Relaxed surfaces of LiPd2Ag (I4/mmm)

Miller indices refer to the conventional cell with roughly a = 4.0 Å, c = 14.8 Å. A slab's termination, or an adsorbate's site, needn't be the most stable one. Unless it was free, the lattice is the bulk crystal's, which may come from another functional.

A (001) slab (4 Ag, 4 Li and 8 Pd atoms), relaxed in r2SCAN with the first 8 atoms held:
16
Lattice="3.9041 0 0 0 3.9041 0 0 0 28.154" pbc="T T F"
Pd 1.952 0 11.129
Pd 0 1.952 11.129
Ag 0 0 13.095
Li 1.952 1.952 13.055
Pd 1.952 0 15.059
Pd 0 1.952 15.059
Ag 1.952 1.952 17.022
Li 0 0 17.062
Pd 1.952 0 7.203
Pd 0 1.952 7.203
Li 1.952 1.952 9.11
Ag 0 0 9.156
Pd 1.952 0 19.012
Pd 0 1.952 19.012
Li 0 0 20.774
Ag 1.952 1.952 20.945
